Relaxed structures: amorphous As32Ge10S58

A learned potential made each cell by melting and quenching, and DFT then relaxed it at 0 K.

A cell of the glass, with its volume free (As32Ge10S58), relaxed in r2SCAN+rVV10:
100
Lattice="13.9739 0 0 0 13.9739 0 0 0 13.9739" pbc="T T T"
S 0.89 2.384 0.139
As 9.778 9.44 0.106
S 13.524 5.418 0.335
S 8.349 7.709 0.587
S 6.085 13.281 0.669
S 13.094 1.56 0.75
S 9.524 0.328 0.958
S 4.323 2.538 1.328
As 8.398 11.165 1.263
As 10.48 4.279 1.396
As 11.808 6.438 1.365
S 2.678 13.209 1.351
Ge 2.381 1.459 1.549
As 2.639 8.873 1.501
S 2.983 6.631 1.565
S 0.357 9.017 1.692
As 10.247 12.528 2.175
As 0.119 4.582 2.388
As 12.231 2.84 2.458
As 7.362 3.906 2.542
S 6.115 7.369 3.226
S 9.302 4.822 3.253
S 7.494 1.762 3.402
S 12.808 6.151 3.378
As 3.935 6.917 3.634
As 6.429 9.578 3.62
Ge 2.476 13.33 3.581
S 1.756 1.471 3.689
S 3.113 9.051 3.726
S 12.048 10.52 4.044
S 8.629 9.097 4.095
S 9.272 12.788 4.239
S 6.098 4.528 4.335
S 1.163 11.732 4.368
As 10.555 1.457 4.788
S 4.228 12.873 4.876
As 6.268 2.421 5.168
Ge 11.227 12.249 5.213
S 12.378 0.183 5.359
S 11.31 3.559 5.4
S 0.743 4.046 5.397
As 1.551 6.111 5.633
As 11.759 9.293 5.946
S 6.039 9.958 5.866
As 2.732 11.516 6.012
S 13.959 9.008 6.339
As 8.13 9.231 6.315
S 9.209 1.007 6.581
As 8.196 3.016 6.73
S 7.769 6.972 6.818
As 12.958 3.847 6.906
As 3.536 5.332 6.916
S 12.259 6.009 6.903
S 4.097 7.515 7.123
S 11.167 11.18 7.157
S 1.54 12.925 7.341
As 0.181 7.056 7.56
As 6.052 0.604 7.716
S 3.938 1.42 8.108
Ge 6.066 7.275 8.188
S 7.122 2.382 8.607
S 2.443 4.774 8.858
S 11.147 2.019 8.958
As 4.606 11.926 9.012
As 2.785 13.731 9.057
As 12.598 0.287 9.287
S 11.471 8.171 9.282
S 6.501 9.078 9.46
S 6.315 13.276 9.535
S 5.937 5.566 9.613
S 9.632 4.925 9.667
S 13.849 10.468 9.683
S 13.21 5.003 10.302
Ge 3.814 5.732 10.326
Ge 11.333 6.217 10.333
S 0.003 1.593 10.615
Ge 12.24 3.01 10.638
S 3.029 7.827 10.557
As 12.084 9.685 10.91
Ge 4.84 9.069 10.988
S 11.445 13.167 10.954
S 4.343 11.246 11.133
As 0.919 11.871 11.059
As 4.836 2.712 11.186
As 9.357 4.525 11.923
S 8.862 9.728 12.016
S 3.713 0.952 12.125
S 3.777 4.52 12.192
S 13.188 8.231 12.283
S 10.894 2.911 12.408
S 10.584 6.395 12.426
As 7.667 7.807 12.396
As 13.145 13.111 12.438
S 6.651 2.409 12.597
S 1.749 10.73 12.816
S 5.607 8.58 13.008
As 8.117 13.054 13.616
Ge 13.885 9.852 13.668
Ge 5.234 1.167 13.769
S 12.293 11.439 13.753

A cell of the glass, with its volume free (As32Ge10S58), relaxed in r2SCAN+rVV10:
100
Lattice="14.0156 0 0 0 14.0156 0 0 0 14.0156" pbc="T T T"
Ge 8.649 6.748 0.136
S 1.53 2.847 0.181
S 9.684 4.778 0.182
S 3.553 0.026 0.783
S 6.515 6.557 0.762
S 6.668 10.167 0.894
S 13.49 5.239 1.143
S 6.721 1.255 1.242
S 9.683 8.297 1.32
As 7.997 11.949 1.457
As 6.879 4.591 1.905
As 13.787 12.784 1.92
Ge 11.756 1.413 2.014
Ge 0.588 3.554 2.068
Ge 1.364 9.878 2.153
As 10.318 4.545 2.386
S 11.6 13.232 2.416
As 7.782 8.957 2.464
As 6.176 13.413 2.503
S 9.807 2.322 2.647
S 3.342 10.844 2.558
As 3.908 3.101 2.747
S 1.452 7.744 2.713
S 13.678 10.893 3.18
S 13.401 2.175 3.307
S 5.143 4.927 3.288
S 8.787 10.833 3.278
S 8.435 5.287 3.409
S 2.088 4.073 3.664
S 7.59 14.008 4.144
S 12.723 6.361 4.152
S 4.343 1.622 4.451
As 0.24 8.023 4.591
Ge 3.833 10.137 4.616
As 6.587 1.939 4.83
S 4.348 7.99 4.984
S 5.554 11.508 5.023
S 1.528 13.278 5.007
As 7.078 10.062 5.95
As 1.394 6.526 6.148
S 12.694 0.671 6.209
S 2.248 10.212 6.184
Ge 12 6.346 6.258
S 10.136 7.592 6.306
As 13.764 12.57 6.256
S 8.647 11.67 6.41
As 9.343 4.167 6.627
S 6.074 4.434 6.586
As 2.432 0.115 6.913
S 6.513 1.148 6.943
As 1.148 2.292 6.908
S 11.604 4.236 6.89
As 3.12 8.217 6.923
As 6.744 6.526 7.025
S 13.69 7.186 7.521
S 2.923 3.429 7.854
As 9.097 6.285 7.856
S 5.825 10.029 7.857
S 12.186 1.087 8.119
S 11.281 10.809 8.168
S 0.911 12.924 8.171
As 6.53 2.991 8.3
S 8.741 3.292 8.647
As 9.073 11.239 8.571
S 8.995 13.487 9.043
As 0.174 1.658 9.106
S 5.82 6.745 9.075
As 6.859 8.74 9.402
Ge 1.976 4.35 9.636
S 13.84 3.887 9.718
S 2.324 6.538 9.949
S 11.503 7.255 9.94
As 4.997 12.298 9.978
S 3.583 10.494 10.169
Ge 11.915 10.893 10.299
S 13.847 9.841 10.621
S 12.352 13.01 10.818
Ge 10.28 13.842 10.814
S 10.565 2.027 11.035
As 3.697 0.069 11.218
As 13.357 7.665 11.206
As 5.245 9.448 11.287
S 3.249 3.741 11.4
S 10.139 10.35 11.566
Ge 10.438 8.14 11.674
S 6.245 11.447 11.7
As 3.602 5.961 11.785
S 8.441 7.225 11.982
S 5.698 0.642 12.063
S 0.929 13.178 12.606
S 9.363 13.513 12.818
S 12.096 7.836 13.127
As 3.04 12.595 13.11
As 9.924 1.683 13.195
As 0.627 4.728 13.252
S 2.272 6.3 13.578
As 13.587 11.653 13.663
As 4.909 1.651 13.942
S 12.128 1.698 13.861
S 1.053 9.973 13.967

A cell of the glass, with its volume free (As32Ge10S58), relaxed in r2SCAN+rVV10:
100
Lattice="13.9034 0 0 0 13.9034 0 0 0 13.9034" pbc="T T T"
Ge 1.737 11.801 0.197
S 10.802 7.381 0.295
As 10.986 9.621 0.327
As 0.28 8.653 0.381
S 11.22 1.401 0.995
As 13.124 2.656 1.027
As 3.88 5.743 1.021
S 6.581 8.113 1.005
As 8.735 10.373 1.043
S 9.804 12.436 1.075
As 7.66 6.089 1.242
S 2.317 13.554 1.436
S 6.216 13.467 1.469
S 1.468 10.129 1.66
S 0.344 6.908 1.821
S 8.952 3.572 2.044
As 9.725 7.061 2.246
S 11.742 9.754 2.494
Ge 4.264 13.15 2.479
As 2.441 7.02 2.637
As 10.75 4.826 2.681
S 12.817 13.311 2.727
As 6.401 1.462 2.759
Ge 11.108 11.863 2.808
S 3.001 4.866 2.906
S 6.808 5.719 3.32
S 4.282 11.168 3.508
S 4.296 1.172 3.611
As 5.566 7.523 3.943
As 6.5 11.239 4.245
As 0.432 12.769 4.355
S 7.693 0.65 4.463
S 0.94 1.061 4.586
S 7.123 9.063 4.62
S 11.254 1.624 4.733
S 10.018 11.928 4.75
S 10.09 4.887 4.879
As 7.728 2.575 5.621
S 3.02 9.254 5.716
As 11.793 6.143 5.789
Ge 11.216 13.548 5.765
S 1.71 5.901 5.854
S 5.318 6.36 5.871
As 2.466 0.607 6.21
S 13.114 12.472 6.25
S 3.274 2.718 6.358
S 6.34 12.017 6.383
As 10.132 2.45 6.518
Ge 3.382 7.213 6.552
S 12.641 4.536 7.139
S 10.477 7.341 7.2
As 1.987 10.332 7.396
S 10.244 0.409 7.593
S 6.775 1.78 7.57
S 7.983 5.227 7.817
Ge 0.64 5.564 7.765
As 5.575 10.356 7.758
S 1.251 0.952 8.136
S 3.681 11.399 8.479
As 2.836 2.504 8.576
S 10.162 10.923 8.602
S 3.646 7.365 8.739
S 0.028 7.435 8.803
As 9.885 5.962 8.879
As 8.356 12.34 8.926
Ge 7.299 3.439 8.963
S 1.753 4.394 9.286
As 1.912 8.658 9.287
S 6.674 10.973 9.68
As 8.99 8.047 10.026
S 13.403 10.575 10.059
S 5.579 4.244 10.152
S 12.453 13.603 10.237
S 8.978 2.832 10.333
S 12.289 3.259 10.329
As 11.176 10.692 10.633
S 5.971 0.623 10.829
S 11.086 8.403 10.798
As 0.367 12.474 10.966
S 9.111 13.048 10.974
Ge 8.074 1.056 11.355
Ge 5.078 2.543 11.497
As 11.891 1.427 11.609
S 2.925 2.022 11.652
S 8.055 6.866 11.741
S 4.934 8.527 11.705
As 13.671 4.139 11.893
S 3.303 11.337 12.6
S 1.843 8.143 12.705
Ge 6.92 8.513 12.741
As 0.152 1.821 12.757
S 7.93 10.518 12.792
S 13.651 12.267 13.181
S 2.486 4.972 13.318
As 3.684 9.235 13.451
S 8.218 1.285 13.583
S 5.354 3.024 13.662
As 3.064 2.825 13.797
S 12.405 4.502 13.841
As 9.836 2.845 13.883

A cell of the glass, with its volume free (As32Ge10S58), relaxed in r2SCAN+rVV10:
100
Lattice="13.98 0 0 0 13.98 0 0 0 13.98" pbc="T T T"
S 10.231 0.447 0.147
Ge 4.494 13.161 0.136
S 6.649 13.773 0.086
As 6.005 4.065 0.342
As 13.356 11.119 0.483
S 1.079 7.137 0.563
S 0.021 13.275 0.576
S 3.724 4.36 0.817
S 7.868 7.196 0.955
As 12.316 8.243 1.277
S 11.452 6.124 1.414
As 8.935 1.793 1.512
As 3.155 2.165 1.732
S 0.947 2.6 1.715
S 10.437 9.524 1.725
S 3.829 11.737 1.726
As 2.049 8.572 2.043
As 7.151 0.171 2.239
S 4.066 7.556 2.322
S 6.683 3.781 2.429
S 8.599 12.447 2.714
As 3.517 5.463 2.882
S 10.054 1.683 3.43
Ge 13.044 8.425 3.641
As 12.388 12.096 3.598
As 5.113 12.257 3.57
Ge 0.632 2.794 3.946
S 1.128 7.579 3.864
As 5.849 5.346 3.965
As 9.706 7.289 4.003
As 0.43 13.531 3.996
S 4.131 0.241 4.122
S 13.629 10.44 4.442
Ge 9.454 13.674 4.367
S 13.121 1.288 4.537
S 13.905 4.7 4.777
S 2.65 2.796 4.908
S 8.515 8.992 5.015
S 11.74 7.347 5.084
S 3.988 11.101 5.208
S 8.893 5.69 5.413
S 11.108 12.593 5.399
S 5.464 4.029 5.62
As 2.039 4.835 5.724
Ge 3.2 13.11 5.827
S 7.859 13.927 5.888
S 1.011 13.042 6.15
Ge 8.177 7.457 6.596
As 8.25 2.051 6.793
S 6.009 7.474 7.039
S 10.546 2.024 7.094
S 4.202 0.4 7.358
As 10.537 9.625 7.56
S 1.649 3.982 7.788
As 5.66 5.476 8.054
S 9.133 11.298 8.33
S 2.808 7.231 8.384
S 9.448 7.798 8.388
As 13.742 8.672 8.372
S 13.345 1.593 8.613
S 7.757 4.753 8.561
S 7.518 1.214 8.739
Ge 11.239 1.957 9.21
Ge 1.378 5.706 9.17
S 5.514 11.919 9.165
S 11.967 9.727 9.307
As 3.74 13.375 9.31
As 4.611 2.921 9.389
S 13.381 6.691 9.473
S 1.029 9.936 9.787
As 3.072 8.951 9.925
As 7.082 3.093 9.974
S 10.785 3.948 10.128
As 0.82 1.227 10.328
As 5.145 6.54 10.381
S 9.216 11.277 10.354
S 10.626 0.325 10.635
S 4.537 1.065 10.689
S 0.392 13.074 10.989
S 1.804 4.732 11.136
As 6.295 12.275 11.226
As 4.049 4.467 11.27
As 7.486 10.057 11.281
S 7.004 6.048 11.571
S 2.889 8.023 11.989
As 9.506 1.499 12.221
S 13.851 2.035 12.237
S 4.228 11.96 12.249
As 11.051 3.496 12.345
S 10.409 7.865 12.368
As 0.747 8.43 12.634
As 12.969 13.908 12.569
S 11.908 11.027 12.681
S 9.151 4.473 13.166
S 8.214 10.755 13.306
S 1.261 10.5 13.372
Ge 10.203 9.798 13.503
As 6.136 6.538 13.621
S 3.154 1.005 13.789
Ge 9.745 6.445 13.971

A cell of the glass, with its volume free (As32Ge10S58), relaxed in r2SCAN+rVV10:
100
Lattice="14.0345 0 0 0 14.0345 0 0 0 14.0345" pbc="T T T"
As 13.066 12.287 0.051
S 6.593 7.754 0.225
S 2.912 1.055 0.32
As 11.558 4.576 0.617
As 12.597 8.154 0.563
S 6.318 0.72 0.819
As 5.965 4.29 0.942
Ge 5.773 9.724 0.904
S 7.34 11.303 0.876
S 13.459 0.232 1.132
S 13.796 4.283 1.069
S 8.066 4.951 1.496
As 3.346 6.603 1.54
As 2.854 9.991 1.865
S 9.841 1.973 2.074
As 3.24 2.428 2.072
As 7.398 6.978 2.211
S 9.59 7.67 2.182
As 5.794 2.25 2.336
S 10.315 12.745 2.336
S 4.928 5.38 2.642
S 2.214 12.032 2.586
S 12.582 7.227 2.662
S 4.853 9.685 2.947
Ge 12.283 13.633 2.91
S 1.893 5.856 3.092
As 4 13.23 3.26
As 11.053 10.886 3.424
As 0.604 7.683 3.516
S 13.153 11.647 3.628
S 2.679 0.986 3.723
Ge 10.637 2.412 3.95
S 7.47 13.064 4.241
S 11.541 4.568 4.286
As 9.602 8.078 4.383
S 7.711 9.341 4.387
S 12.292 1.038 4.617
S 8.295 6.233 5.061
Ge 8.334 11.293 5.32
S 4.021 12.395 5.396
S 13.976 6.806 5.483
S 2.54 8.945 5.622
S 10.506 11.396 5.618
As 9.917 4.86 5.693
S 9.196 2.803 5.782
Ge 6.059 13.095 5.995
As 0.758 3.798 6.064
S 2.893 4.579 6.339
S 5.982 1.019 7.018
As 3.618 1.204 7.041
As 0.844 8.381 7.014
S 0.858 1.723 7.163
As 3.9 9.717 7.239
S 7.12 11.485 7.18
S 10.761 5.885 7.454
S 13.771 4.694 7.895
As 3.941 3.472 7.995
S 7.337 4.744 7.979
S 4.239 7.806 8.393
S 2.072 10.549 8.362
As 8.934 0.398 8.509
As 2.203 6.88 8.652
Ge 8.909 6.127 8.759
S 11.064 13.734 8.913
Ge 0.586 2.959 9.016
S 8.364 8.277 8.984
S 4.497 12.425 9.077
As 10.336 11.597 9.182
As 3.095 0.159 9.263
As 7.071 3.243 9.655
S 2.608 3.435 9.845
As 8.047 12.466 9.85
S 9.027 2.153 9.953
As 5.351 0.125 10.199
S 13.164 1.948 10.317
S 1.442 7.936 10.525
As 2.494 9.934 10.519
S 9.646 5.433 10.75
S 6.315 6.44 11.113
As 0.52 11.482 11.081
As 7.969 8.038 11.27
S 12.99 9.867 11.366
S 6.633 9.893 11.5
Ge 11.248 11.295 11.457
As 7.697 4.712 11.627
S 0.093 4.954 11.623
S 8.383 13.164 12.004
S 4.676 13.357 12.213
S 11.966 13.234 12.342
As 13.531 2.883 12.395
Ge 8.051 11.113 12.804
S 11.322 3.186 12.873
S 10.019 10.059 12.894
As 4.853 1.314 13.224
S 1.134 11.965 13.215
S 11.525 6.565 13.437
Ge 0.834 5.578 13.626
S 3.013 5.157 13.804
S 3.901 10.24 13.867
S 0.738 7.772 13.979

A cell of the glass, with its volume free (As32Ge10S58), relaxed in r2SCAN+rVV10:
100
Lattice="13.7422 0 0 0 13.7422 0 0 0 13.7422" pbc="T T T"
As 6.624 1.237 0.131
As 7.61 12.628 0.154
S 1.114 3.894 0.534
S 8.814 9.141 0.518
S 11.207 2.48 0.702
Ge 9.045 3.026 0.722
As 1.976 8.642 0.696
S 3.907 12.932 0.664
S 3.965 7.522 0.764
S 9.727 13.014 0.819
As 1.585 12.544 0.949
S 8.858 5.241 1.058
As 4.845 11.046 1.71
S 12.21 8.856 1.777
S 7.638 1.972 2.079
S 12.316 5.525 2.152
S 6.689 12.275 2.224
As 12.139 11.095 2.309
S 1.544 0.437 2.539
S 4.116 3.783 2.451
Ge 1.943 4.282 2.542
Ge 10.179 5.334 2.839
As 11.796 2.457 2.884
As 3.724 0.058 2.997
As 9.463 13.139 3.067
S 1.617 6.435 3.179
S 11.467 0.318 3.581
S 10.32 11.067 3.646
S 3.726 11.566 3.605
S 0.17 10.747 3.711
S 9.988 3.405 3.96
S 5.913 6.374 4.047
As 13.284 6.422 4.029
S 9.7 7.169 4.014
As 4.895 8.39 4.239
S 1.148 3.1 4.274
As 4.485 4.671 4.54
S 6.829 9.449 4.599
S 6.484 1.292 5.149
As 6.624 3.538 5.298
As 13.243 4.223 5.303
S 3.276 1.058 5.683
As 8.605 6.322 5.805
Ge 13.606 11.681 5.758
S 13.643 0.183 5.919
As 7.793 8.625 6.513
As 4.409 8.948 6.664
As 11.666 10.392 6.676
S 5.32 12.275 6.651
S 1.797 11.089 6.768
S 12.93 8.546 6.851
As 5.162 0.775 6.963
S 5.379 4.007 7.136
As 1.17 4.651 7.086
S 10.491 6.371 7.086
S 8.671 12.301 7.063
As 1.698 0.554 7.291
S 2.68 7.59 7.274
S 6.033 7.692 7.583
Ge 1.162 9.169 7.698
S 1.084 2.602 8.098
As 6.77 11.599 8.209
S 8.605 3.589 8.359
S 10.764 0.887 8.654
As 11.943 3.834 8.719
S 13.56 5.443 8.754
Ge 9.996 12.547 8.826
S 11.7 11.078 8.856
As 6.637 4.482 9.001
As 9.943 5.318 9.027
As 7.064 13.586 9.743
S 0.471 9.194 9.847
S 0.08 0.342 9.961
As 3.735 0.218 10.169
S 5.695 2.812 10.195
S 2.597 12.016 10.192
S 8.804 8.778 10.36
S 3.757 7.641 10.645
As 11.737 0.918 10.699
As 11.032 8.418 10.698
S 8.816 12.378 10.701
S 11.921 3.173 10.884
As 4.072 4.322 10.903
S 2.209 3.101 11.254
As 0.605 12.341 11.274
S 5.557 13.236 11.344
Ge 1.926 8.61 11.395
S 11.57 10.169 12.072
Ge 7.8 8.616 12.338
S 6.749 6.616 12.428
S 10.996 6.923 12.45
S 5.958 9.898 12.369
Ge 4.942 7.91 12.542
S 8.126 2.364 12.556
S 2.532 10.227 12.839
S 0.828 7.412 12.911
S 0.967 0.108 13.008
S 4.543 4.297 13.119
As 2.899 2.732 13.388
Ge 10.94 8.773 13.691
